Relaxed crystal structures

BaZrV2O8 (P-3m1), relaxed in r2SCAN:
{"group": "P-3m1", "cell": {"a": 5.627, "c": 7.311}, "sites": [["Ba", "1a", 0, 0, 0], ["Zr", "1b", 0, 0, 0.5], ["V", "2d", "1/3", "2/3", 0.2463], ["O", "2d", "1/3", "2/3", 0.0218], ["O", "6i", 0.1648, 0.8352, 0.3196]]}

BaBeSiO4 (F-43m), relaxed in r2SCAN:
{"group": "F-43m", "cell": {"a": 7.382}, "sites": [["Si", "4a", 0, 0, 0], ["Be", "4c", 0.25, 0.25, 0.25], ["Ba", "4b", 0.5, 0.5, 0.5], ["O", "16e", 0.1258, 0.1258, 0.1258]]}
